Relaxed structures from a DFT study of B at the coincidence interface of Ir(111) with Ti(0001)

They can include metastable forms and reference structures, such as a clean host or a free molecule. Learned potentials proposed many of the starting structures, and made any amorphous part.

A periodic cell (BIr96Ti52), relaxed in r2SCAN with the first 29 atoms held:
149
Lattice="10.8748 0 0 -5.4374 9.4178 0 -5.4374 3.1393 22.3239" pbc="T T T"
Ti -0.002 6.284 19.04
Ti -1.006 3.312 19.089
Ti 2.098 4.224 19.104
Ti -5.723 4.814 19.077
Ti -2.835 5.494 19.104
Ti 3.073 6.9 19.089
Ti -4.778 7.693 19.085
Ti -2.073 8.639 19.089
Ti 0.731 9.132 19.104
Ti -7.268 9.715 19.085
Ti -4.272 10.86 19.085
Ti -1.306 11.481 19.077
Ti -9.289 11.973 19.077
Ir 2.733 3.051 21.202
Ir 5.435 3.144 21.175
Ir -2.685 3.217 21.197
Ir 0.084 3.154 21.236
Ir -4.169 5.532 21.202
Ir -1.327 5.504 21.198
Ir 1.336 5.526 21.198
Ir 3.996 5.493 21.197
Ir -2.755 7.774 21.236
Ir -0.015 7.821 21.198
Ir 2.666 7.923 21.236
Ir -1.316 10.141 21.197
Ir 1.43 10.268 21.202
Ir -5.53 7.881 21.323
Ir -4.059 10.115 21.323
Ir -6.73 10.272 21.323
Ir -0.02 1.561 1.169
Ir 2.698 1.578 1.171
Ir 5.456 1.571 1.169
Ir 8.157 1.553 1.17
Ir -1.405 3.918 1.192
Ir 1.316 3.911 1.194
Ir 4.063 3.908 1.17
Ir 6.783 3.944 1.168
Ir 2.744 6.248 1.197
Ir -2.712 6.322 1.192
Ir -0.003 6.28 1.228
Ir 5.45 6.293 1.171
Ir 1.39 8.607 1.194
Ir 4.093 8.624 1.171
Ir -4.079 8.655 1.17
Ir -1.349 8.675 1.196
Ir 1.353 0.792 3.385
Ir 4.078 0.799 3.391
Ir 6.796 0.781 3.393
Ir 9.508 0.778 3.385
Ir -0.02 3.13 3.388
Ir 2.713 3.14 3.393
Ir 5.435 3.139 3.395
Ir 8.139 3.132 3.39
Ir -1.373 5.493 3.396
Ir 1.361 5.484 3.4
Ir 4.087 5.485 3.393
Ir 6.794 5.496 3.391
Ir 2.731 7.836 3.392
Ir 5.443 7.848 3.386
Ir -2.719 7.866 3.387
Ir 0.005 7.855 3.399
Ir 1.354 2.337 5.604
Ir 4.08 2.346 5.607
Ir -1.364 2.356 5.601
Ir 6.797 2.358 5.613
Ir -2.737 4.714 5.602
Ir -0.016 4.701 5.588
Ir 2.71 4.689 5.609
Ir 5.426 4.706 5.613
Ir -4.09 7.067 5.601
Ir -1.365 7.057 5.585
Ir 1.363 7.058 5.596
Ir 4.073 7.059 5.602
Ir -5.44 9.416 5.599
Ir -2.716 9.414 5.6
Ir 0.013 9.421 5.607
Ir 2.729 9.421 5.603
Ir -0.026 1.568 7.828
Ir 2.724 1.557 7.808
Ir 5.454 1.565 7.817
Ir 8.15 1.586 7.824
Ir -1.398 3.944 7.81
Ir 1.336 3.881 7.794
Ir 4.075 3.913 7.817
Ir 6.769 3.924 7.832
Ir 2.708 6.24 7.805
Ir -2.753 6.296 7.801
Ir -0.004 6.265 7.774
Ir 5.424 6.267 7.823
Ir -4.068 8.644 7.818
Ir -1.327 8.621 7.784
Ir 1.399 8.635 7.799
Ir 4.086 8.613 7.824
Ir 1.295 5.417 10.004
Ir -1.387 5.578 10.021
Ir 0.09 7.814 9.992
Ir -0.072 3.125 10.106
Ir 2.674 3.107 10.08
Ir -2.739 3.228 10.123
Ir -4.135 5.542 10.125
Ir 4.006 5.466 10.127
Ir 2.764 7.788 10.09
Ir -5.419 7.881 10.112
Ir -2.686 7.919 10.086
Ir -1.27 10.111 10.076
Ir -6.775 10.175 10.12
Ir -4.114 10.177 10.124
Ir 1.454 10.196 10.126
Ir 5.433 3.147 10.188
B 3.968 2.189 11.441
Ti -2.075 2.086 12.228
Ti 1.131 2.93 12.231
Ti -1.098 4.822 12.249
Ti 1.743 6.085 12.246
Ti 4.708 6.67 12.225
Ti -3.338 7.004 12.245
Ti -4.126 4.221 12.278
Ti -0.648 7.962 12.253
Ti 2.419 8.816 12.262
Ti -5.475 9.482 12.303
Ti -2.708 9.932 12.275
Ti 0.402 10.833 12.294
Ti 3.82 4.068 12.395
Ti -1.349 11.426 14.412
Ti -3.75 2.621 14.528
Ti -0.821 3.298 14.521
Ti 2.001 4.216 14.541
Ti -2.844 5.513 14.511
Ti -0.006 6.313 14.48
Ti 3.01 7.001 14.525
Ti 0.785 9.113 14.515
Ti 5.168 4.959 14.561
Ti -4.953 7.812 14.551
Ti -2.107 8.483 14.561
Ti -7.133 9.863 14.568
Ti -4.246 10.673 14.58
Ti 0.834 2.985 16.815
Ti 3.768 3.676 16.793
Ti -4.111 4.334 16.845
Ti -1.21 5.04 16.777
Ti 1.687 5.87 16.791
Ti -6.237 6.594 16.834
Ti -3.303 7.199 16.79
Ti -0.464 7.954 16.798
Ti 2.437 8.679 16.8
Ti -2.539 10.204 16.812
Ti 0.329 10.856 16.795
Ti -7.512 11.557 16.83
Ti -5.433 9.428 16.881

A periodic cell (BIr95Ti52), relaxed in r2SCAN with the first 29 atoms held:
148
Lattice="10.8748 0 0 -5.4374 9.4178 0 -5.4374 3.1393 22.3239" pbc="T T T"
Ti -0.002 6.284 19.04
Ti -1.006 3.312 19.089
Ti 2.098 4.224 19.104
Ti -5.723 4.814 19.077
Ti -2.835 5.494 19.104
Ti 3.073 6.9 19.089
Ti -4.778 7.693 19.085
Ti -2.073 8.639 19.089
Ti 0.731 9.132 19.104
Ti -7.268 9.715 19.085
Ti -4.272 10.86 19.085
Ti -1.306 11.481 19.077
Ti -9.289 11.973 19.077
Ir 2.733 3.051 21.202
Ir 5.435 3.144 21.175
Ir -2.685 3.217 21.197
Ir 0.084 3.154 21.236
Ir -4.169 5.532 21.202
Ir -1.327 5.504 21.198
Ir 1.336 5.526 21.198
Ir 3.996 5.493 21.197
Ir -2.755 7.774 21.236
Ir -0.015 7.821 21.198
Ir 2.666 7.923 21.236
Ir -1.316 10.141 21.197
Ir 1.43 10.268 21.202
Ir -5.53 7.881 21.323
Ir -4.059 10.115 21.323
Ir -6.73 10.272 21.323
Ir -0.01 1.577 1.176
Ir 2.708 1.593 1.173
Ir 5.466 1.585 1.169
Ir 8.167 1.569 1.175
Ir -1.395 3.934 1.199
Ir 1.325 3.928 1.195
Ir 4.074 3.923 1.172
Ir 6.792 3.96 1.173
Ir -2.705 6.338 1.198
Ir 0.006 6.295 1.231
Ir 2.756 6.267 1.2
Ir 5.461 6.31 1.174
Ir 1.401 8.623 1.196
Ir 4.106 8.64 1.175
Ir -4.069 8.672 1.177
Ir -1.339 8.688 1.2
Ir 1.373 0.819 3.392
Ir 4.094 0.824 3.393
Ir 6.811 0.807 3.397
Ir 9.524 0.807 3.394
Ir -0.006 3.157 3.392
Ir 2.73 3.164 3.389
Ir 5.45 3.162 3.4
Ir 8.153 3.156 3.398
Ir -1.357 5.519 3.404
Ir 1.378 5.513 3.402
Ir 4.103 5.506 3.396
Ir 6.811 5.519 3.402
Ir -2.699 7.89 3.4
Ir 0.02 7.88 3.4
Ir 2.746 7.864 3.394
Ir 5.457 7.871 3.404
Ir -1.336 2.397 5.618
Ir 1.369 2.376 5.607
Ir 4.094 2.372 5.613
Ir 6.816 2.391 5.617
Ir 0.013 4.741 5.587
Ir 2.731 4.724 5.606
Ir 5.449 4.735 5.618
Ir -2.71 4.757 5.62
Ir -4.065 7.102 5.611
Ir -1.35 7.098 5.606
Ir 1.39 7.091 5.597
Ir 4.099 7.091 5.601
Ir -2.7 9.448 5.606
Ir -5.41 9.453 5.597
Ir 0.031 9.454 5.609
Ir 2.755 9.458 5.602
Ir 0.004 1.593 7.832
Ir 2.749 1.604 7.839
Ir 5.475 1.612 7.832
Ir 8.182 1.626 7.835
Ir 1.441 3.931 7.821
Ir 4.104 3.938 7.829
Ir -1.39 3.964 7.815
Ir 6.812 3.966 7.848
Ir -2.728 6.349 7.83
Ir 2.765 6.294 7.8
Ir 5.454 6.296 7.834
Ir 0.052 6.399 7.793
Ir -4.04 8.687 7.843
Ir -1.303 8.684 7.821
Ir 1.434 8.682 7.8
Ir 4.125 8.658 7.819
B 0.118 4.824 9.101
Ir 2.799 7.812 10.022
Ir 0.156 7.91 10.029
Ir 2.665 3.125 10.141
Ir 4.003 5.452 10.063
Ir -4.106 5.583 10.143
Ir -5.407 7.901 10.131
Ir -2.679 7.959 10.089
Ir -6.761 10.209 10.106
Ir -1.3 10.214 10.146
Ir 1.453 10.251 10.131
Ir 5.429 3.167 10.155
Ir -2.742 3.261 10.157
Ir -1.371 5.697 10.229
Ir -4.104 10.246 10.16
Ir -0.078 3.141 10.283
Ti 1.548 5.687 11.041
Ti -2.246 1.922 12.221
Ti 3.797 3.731 12.238
Ti 4.555 6.528 12.202
Ti -3.462 7.026 12.25
Ti -0.72 7.805 12.237
Ti 2.124 8.617 12.187
Ti -4.204 4.192 12.267
Ti -5.521 9.35 12.281
Ti -2.626 10.068 12.266
Ti 0.207 10.84 12.251
Ti 0.972 2.791 12.374
Ti -1.313 4.665 12.359
Ti 0.02 6.177 14.428
Ti 2.827 6.914 14.439
Ti -3.817 2.567 14.492
Ti 2.054 4.15 14.482
Ti 5.026 4.804 14.525
Ti -2.937 5.506 14.53
Ti -2.188 8.393 14.545
Ti 0.698 9.135 14.507
Ti -7.217 9.721 14.513
Ti -1.396 11.368 14.509
Ti -0.916 3.177 14.591
Ti -5.06 7.672 14.552
Ti -4.267 10.513 14.602
Ti 1.653 5.804 16.719
Ti 0.855 2.95 16.789
Ti 3.721 3.651 16.832
Ti -4.149 4.288 16.831
Ti -1.24 5.028 16.769
Ti -6.306 6.54 16.806
Ti -3.35 7.179 16.808
Ti -0.497 7.888 16.761
Ti 2.42 8.607 16.777
Ti -2.563 10.118 16.831
Ti 0.334 10.828 16.824
Ti -7.573 11.477 16.826
Ti -5.484 9.398 16.871

A slab (BIr96Ti52, net moment 14.1 μB), relaxed in r2SCAN with the first 29 atoms held:
149
Lattice="10.8748 0 0 -5.4374 9.4178 0 0 0 33.02" pbc="T T F"
Ti -0.003 6.283 13.247
Ti 9.043 0.296 13.292
Ti 1.164 1.442 13.292
Ti 4.13 2.063 13.284
Ti 7.022 2.554 13.284
Ti -1.007 3.311 13.296
Ti 2.098 4.223 13.311
Ti 5.151 4.813 13.284
Ti -2.836 5.494 13.311
Ti 3.072 6.899 13.296
Ti 6.096 7.692 13.292
Ti -2.074 8.638 13.296
Ti 0.731 9.131 13.311
Ir 4.12 0.722 15.404
Ir 6.867 0.849 15.409
Ir 2.732 3.05 15.409
Ir 5.435 3.143 15.382
Ir 0.083 3.153 15.443
Ir 8.189 3.216 15.404
Ir -1.328 5.503 15.405
Ir 1.335 5.525 15.405
Ir 3.995 5.492 15.404
Ir 6.705 5.531 15.409
Ir -2.756 7.773 15.443
Ir -0.016 7.82 15.405
Ir 2.665 7.922 15.443
Ir 1.378 0.697 15.53
Ir 9.582 0.853 15.53
Ir 5.344 7.88 15.53
Ti 0.001 0.009 6.512
Ti 2.906 0.752 6.529
Ti 5.84 1.459 6.532
Ti 8.779 2.155 6.53
Ti 0.83 2.906 6.497
Ti 3.772 3.645 6.531
Ti 6.7 4.343 6.532
Ti -1.254 5.072 6.499
Ti 1.679 5.81 6.499
Ti 4.628 6.538 6.531
Ti -3.343 7.261 6.498
Ti -0.425 7.981 6.5
Ti 2.515 8.697 6.497
Ti -0.001 6.287 8.648
Ti 9.208 0.45 8.68
Ti 1.216 1.231 8.68
Ti 4.169 1.943 8.685
Ti 7.114 2.653 8.685
Ti -0.85 3.39 8.659
Ti 2.066 4.107 8.656
Ti 5.028 4.846 8.686
Ti -2.921 5.587 8.657
Ti 2.933 6.999 8.659
Ti 5.888 7.761 8.681
Ti -2.085 8.472 8.66
Ti 0.855 9.167 8.656
Ti 2.875 0.751 11.038
Ti 5.813 1.425 11.046
Ti 8.791 2.126 11.037
Ti 0.839 2.978 11.013
Ti 3.757 3.681 11.047
Ti 6.739 4.335 11.047
Ti -1.242 5.043 10.996
Ti 1.695 5.833 10.996
Ti 4.642 6.564 11.038
Ti -3.285 7.213 11.013
Ti -0.456 7.982 10.996
Ti 2.443 8.667 11.012
Ti 0 0.007 11.075
Ir 5.45 0.018 17.705
Ir 8.162 0.048 17.727
Ir 1.39 2.331 17.727
Ir 4.094 2.349 17.712
Ir -1.35 2.398 17.728
Ir 6.794 2.38 17.712
Ir 0.018 4.713 17.699
Ir 2.72 4.694 17.705
Ir 5.417 4.703 17.712
Ir 8.134 4.72 17.705
Ir -1.373 7.051 17.7
Ir 1.348 7.086 17.699
Ir 4.037 7.059 17.729
Ir 6.753 7.054 17.726
Ir -2.693 9.393 17.729
Ir -0.002 0.004 17.758
Ir 0.003 1.577 19.936
Ir 2.726 1.558 19.926
Ir 5.446 1.569 19.923
Ir 8.165 1.589 19.926
Ir -1.357 3.944 19.922
Ir 1.357 3.922 19.923
Ir 4.068 3.923 19.923
Ir 6.795 3.938 19.923
Ir -2.725 6.288 19.923
Ir -0.002 6.283 19.919
Ir 2.702 6.278 19.923
Ir 5.418 6.284 19.927
Ir -4.078 8.632 19.936
Ir -1.348 8.627 19.922
Ir 1.365 8.639 19.923
Ir 4.073 8.64 19.936
Ir 4.085 0.791 22.142
Ir 6.791 0.791 22.143
Ir -0.002 3.147 22.149
Ir 2.721 3.147 22.143
Ir 8.149 3.15 22.142
Ir 4.075 5.491 22.142
Ir 6.796 5.494 22.143
Ir -2.717 7.85 22.149
Ir 1.364 0.791 22.152
Ir 9.509 0.794 22.153
Ir 5.436 3.144 22.153
Ir -1.361 5.498 22.152
Ir 1.358 5.498 22.152
Ir 5.435 7.846 22.152
Ir -0.001 7.853 22.152
Ir 2.714 7.85 22.15
Ir -0.001 0.005 24.353
Ir 2.706 0.007 24.359
Ir 5.438 0.001 24.359
Ir 8.167 0.009 24.36
Ir 1.356 2.346 24.36
Ir 9.518 2.348 24.36
Ir 4.072 2.355 24.355
Ir 6.801 2.357 24.354
Ir -2.719 4.717 24.359
Ir -0.002 4.711 24.355
Ir 2.714 4.713 24.359
Ir 5.433 4.719 24.354
Ir -1.362 7.069 24.355
Ir 1.36 7.069 24.356
Ir 4.085 7.077 24.36
Ir 6.785 7.077 24.36
Ir 2.757 1.595 26.523
Ir 5.438 1.575 26.526
Ir 8.117 1.598 26.523
Ir -1.367 3.939 26.532
Ir 1.361 3.939 26.532
Ir 4.076 3.927 26.525
Ir 6.793 3.93 26.525
Ir 5.436 6.238 26.523
Ir -2.711 6.277 26.532
Ir 0 6.283 26.526
Ir 2.713 6.273 26.532
Ir -1.348 8.636 26.532
Ir 1.35 8.637 26.533
Ir -0.001 1.665 26.595
Ir -4 8.591 26.595
Ir 3.999 8.594 26.594
B 0 0.004 27.719

A slab (BIr96Ti52, net moment 14.1 μB), relaxed in r2SCAN with the first 29 atoms held:
149
Lattice="10.8748 0 0 -5.4374 9.4178 0 0 0 33.02" pbc="T T F"
Ti -0.003 6.283 13.247
Ti 9.043 0.296 13.292
Ti 1.164 1.442 13.292
Ti 4.13 2.063 13.284
Ti 7.022 2.554 13.284
Ti -1.007 3.311 13.296
Ti 2.098 4.223 13.311
Ti 5.151 4.813 13.284
Ti -2.836 5.494 13.311
Ti 3.072 6.899 13.296
Ti 6.096 7.692 13.292
Ti -2.074 8.638 13.296
Ti 0.731 9.131 13.311
Ir 4.12 0.722 15.404
Ir 6.867 0.849 15.409
Ir 2.732 3.05 15.409
Ir 5.435 3.143 15.382
Ir 0.083 3.153 15.443
Ir 8.189 3.216 15.404
Ir -1.328 5.503 15.405
Ir 1.335 5.525 15.405
Ir 3.995 5.492 15.404
Ir 6.705 5.531 15.409
Ir -2.756 7.773 15.443
Ir -0.016 7.82 15.405
Ir 2.665 7.922 15.443
Ir 1.378 0.697 15.53
Ir 9.582 0.853 15.53
Ir 5.344 7.88 15.53
Ti 10.87 0.002 6.511
Ti 2.901 0.744 6.529
Ti 5.835 1.451 6.532
Ti 8.774 2.147 6.53
Ti 0.824 2.899 6.497
Ti 3.767 3.637 6.531
Ti 6.696 4.335 6.531
Ti -1.259 5.065 6.499
Ti 1.674 5.802 6.499
Ti 4.622 6.531 6.53
Ti -3.348 7.254 6.497
Ti -0.43 7.974 6.499
Ti 2.51 8.689 6.497
Ti -0.005 6.28 8.648
Ti 9.203 0.443 8.68
Ti 1.211 1.224 8.679
Ti 4.165 1.936 8.685
Ti 7.109 2.646 8.685
Ti -0.855 3.383 8.659
Ti 2.061 4.1 8.656
Ti 5.023 4.839 8.685
Ti -2.927 5.581 8.656
Ti 2.929 6.993 8.659
Ti 5.884 7.755 8.68
Ti -2.089 8.466 8.659
Ti 0.851 9.16 8.656
Ti 2.872 0.747 11.037
Ti 5.81 1.42 11.046
Ti 8.789 2.122 11.037
Ti 0.835 2.973 11.012
Ti 3.754 3.677 11.047
Ti 6.736 4.33 11.047
Ti -1.245 5.039 10.996
Ti 1.691 5.828 10.996
Ti 4.64 6.558 11.038
Ti -3.289 7.209 11.013
Ti -0.46 7.977 10.996
Ti 2.441 8.662 11.013
Ti 10.871 0.003 11.075
Ir 5.454 0.018 17.704
Ir 8.166 0.049 17.731
Ir 1.392 2.331 17.726
Ir 4.097 2.348 17.706
Ir -1.349 2.398 17.732
Ir 6.801 2.379 17.711
Ir 0.021 4.712 17.7
Ir 2.724 4.694 17.705
Ir 5.421 4.704 17.706
Ir 8.138 4.721 17.705
Ir -1.37 7.052 17.7
Ir 1.351 7.087 17.7
Ir 4.038 7.06 17.727
Ir 6.758 7.055 17.726
Ir -2.689 9.393 17.728
Ir 0.001 0.005 17.76
Ir 0.015 1.577 19.935
Ir 2.735 1.561 19.925
Ir 5.444 1.572 19.92
Ir 8.167 1.592 19.936
Ir 1.364 3.923 19.922
Ir 4.076 3.923 19.919
Ir 6.795 3.944 19.92
Ir -1.352 3.951 19.922
Ir -2.72 6.291 19.925
Ir 0.005 6.284 19.919
Ir 2.709 6.277 19.922
Ir 5.423 6.281 19.925
Ir -4.069 8.631 19.936
Ir -1.345 8.628 19.924
Ir 1.365 8.636 19.923
Ir 4.081 8.634 19.935
Ir 6.809 0.794 22.13
Ir 9.513 0.797 22.136
Ir 2.724 3.144 22.147
Ir 5.442 3.145 22.141
Ir 8.16 3.141 22.131
Ir 4.083 5.498 22.147
Ir 1.367 0.79 22.155
Ir 4.087 0.791 22.151
Ir 0.006 3.149 22.151
Ir -1.353 5.5 22.154
Ir 1.364 5.5 22.15
Ir 6.803 5.499 22.151
Ir -2.71 7.852 22.16
Ir 0.006 7.853 22.154
Ir 2.721 7.852 22.151
Ir 5.441 7.852 22.156
Ir 0.003 0.008 24.336
Ir 5.45 0.009 24.338
Ir -2.713 4.712 24.337
Ir 2.725 4.713 24.347
Ir 8.162 0.008 24.356
Ir -1.355 2.362 24.355
Ir 1.367 2.352 24.36
Ir 4.086 2.351 24.358
Ir 6.804 2.362 24.354
Ir 0 4.72 24.362
Ir 5.449 4.718 24.358
Ir -4.062 7.074 24.371
Ir -1.362 7.075 24.374
Ir 1.359 7.072 24.362
Ir 4.09 7.072 24.36
Ir -2.71 9.412 24.371
Ir 0.005 1.57 26.522
Ir 2.726 1.62 26.531
Ir 5.448 1.571 26.521
Ir 8.164 1.577 26.525
Ir -1.358 3.933 26.524
Ir 1.363 3.928 26.526
Ir 4.088 3.928 26.523
Ir 6.809 3.933 26.521
Ir 0.048 6.262 26.534
Ir 2.727 6.285 26.525
Ir 5.406 6.264 26.53
Ir 1.366 8.641 26.524
Ir 4.089 8.644 26.522
Ir -2.711 6.221 26.639
Ir -4.126 8.673 26.637
Ir -1.294 8.674 26.637
B -2.71 7.853 27.803

A slab (BIr96Ti52, net moment 15.4 μB), relaxed in r2SCAN with the first 29 atoms held:
149
Lattice="10.8748 0 0 -5.4374 9.4178 0 0 0 33.02" pbc="T T F"
Ti -0.003 6.283 13.247
Ti 9.043 0.296 13.292
Ti 1.164 1.442 13.292
Ti 4.13 2.063 13.284
Ti 7.022 2.554 13.284
Ti -1.007 3.311 13.296
Ti 2.098 4.223 13.311
Ti 5.151 4.813 13.284
Ti -2.836 5.494 13.311
Ti 3.072 6.899 13.296
Ti 6.096 7.692 13.292
Ti -2.074 8.638 13.296
Ti 0.731 9.131 13.311
Ir 4.12 0.722 15.404
Ir 6.867 0.849 15.409
Ir 2.732 3.05 15.409
Ir 5.435 3.143 15.382
Ir 0.083 3.153 15.443
Ir 8.189 3.216 15.404
Ir -1.328 5.503 15.405
Ir 1.335 5.525 15.405
Ir 3.995 5.492 15.404
Ir 6.705 5.531 15.409
Ir -2.756 7.773 15.443
Ir -0.016 7.82 15.405
Ir 2.665 7.922 15.443
Ir 1.378 0.697 15.53
Ir 9.582 0.853 15.53
Ir 5.344 7.88 15.53
Ti 8.742 2.507 6.295
Ti 2.283 8.425 6.316
Ti 5.912 1.43 6.378
Ti 0.856 2.887 6.471
Ti 3.776 3.611 6.536
Ti 6.577 4.433 6.477
Ti -1.226 5.159 6.509
Ti 1.703 5.68 6.516
Ti 4.605 6.511 6.508
Ti -3.421 7.358 6.484
Ti -0.551 7.967 6.466
Ti 10.52 0.094 6.616
Ti 2.893 0.697 6.566
B 7.843 0.88 7.321
Ti 7.112 2.664 8.599
Ti -0.792 3.345 8.626
Ti -2.933 5.559 8.601
Ti 0.073 6.329 8.64
Ti 0.831 9.198 8.608
Ti 1.226 1.19 8.668
Ti 4.236 1.918 8.655
Ti 2.067 4.027 8.682
Ti 4.992 4.87 8.707
Ti 2.985 6.998 8.653
Ti 5.885 7.747 8.671
Ti -2.097 8.393 8.704
Ti 9.226 0.444 8.931
Ti 2.887 0.765 11.028
Ti 5.844 1.422 11.027
Ti 8.767 2.195 11.03
Ti 0.813 2.937 11.011
Ti 3.759 3.664 11.046
Ti 6.737 4.331 11.037
Ti -1.237 5.053 10.97
Ti 1.703 5.807 10.99
Ti 4.625 6.599 11.04
Ti -3.305 7.181 11.011
Ti -0.452 7.981 10.996
Ti 2.385 8.614 11.012
Ti -5.356 9.402 11.096
Ir 5.451 0.018 17.704
Ir 8.162 0.048 17.728
Ir 1.389 2.331 17.727
Ir 4.093 2.349 17.708
Ir -1.35 2.4 17.73
Ir 6.795 2.38 17.708
Ir 0.018 4.713 17.701
Ir 2.72 4.694 17.704
Ir 5.417 4.704 17.708
Ir 8.134 4.721 17.704
Ir -1.373 7.051 17.701
Ir 1.348 7.087 17.701
Ir 4.035 7.059 17.729
Ir 6.754 7.054 17.727
Ir -2.693 9.393 17.729
Ir -0.002 0.005 17.759
Ir 0.003 1.578 19.935
Ir 2.73 1.56 19.927
Ir 5.445 1.573 19.921
Ir 8.161 1.592 19.927
Ir -1.359 3.945 19.924
Ir 1.358 3.922 19.924
Ir 4.071 3.922 19.92
Ir 6.792 3.938 19.921
Ir -2.726 6.287 19.924
Ir -0.001 6.284 19.921
Ir 2.703 6.277 19.923
Ir 5.418 6.28 19.927
Ir -4.077 8.632 19.936
Ir -1.348 8.629 19.923
Ir 1.365 8.641 19.924
Ir 4.072 8.64 19.936
Ir 4.079 0.79 22.147
Ir 6.796 0.789 22.148
Ir 2.717 3.144 22.148
Ir 5.436 3.144 22.142
Ir 8.153 3.146 22.147
Ir 4.076 5.496 22.147
Ir 6.795 5.499 22.148
Ir 1.361 0.789 22.152
Ir 9.513 0.792 22.152
Ir -0.001 3.147 22.151
Ir -1.36 5.499 22.151
Ir 1.357 5.499 22.151
Ir -2.717 7.851 22.152
Ir -0.001 7.852 22.151
Ir 2.714 7.851 22.152
Ir 5.435 7.85 22.152
Ir -0.001 0.005 24.358
Ir 2.72 0.004 24.358
Ir 5.438 0.005 24.359
Ir 8.155 0.006 24.359
Ir -1.361 2.362 24.358
Ir 1.359 2.359 24.359
Ir 4.078 2.358 24.357
Ir 6.795 2.361 24.357
Ir -2.721 4.715 24.36
Ir -0.002 4.715 24.361
Ir 2.717 4.712 24.359
Ir 5.434 4.713 24.357
Ir -4.08 7.068 24.359
Ir -1.359 7.068 24.361
Ir 1.358 7.067 24.361
Ir 4.075 7.067 24.358
Ir 0 1.574 26.53
Ir 2.718 1.573 26.529
Ir 5.439 1.575 26.529
Ir 8.157 1.574 26.529
Ir -1.362 3.93 26.531
Ir 1.357 3.928 26.531
Ir 4.077 3.927 26.529
Ir 6.795 3.93 26.529
Ir -2.72 6.286 26.532
Ir -0.001 6.284 26.532
Ir 2.719 6.281 26.531
Ir 5.436 6.284 26.529
Ir -4.078 8.638 26.53
Ir -1.358 8.639 26.531
Ir 1.361 8.637 26.532
Ir 4.078 8.637 26.53
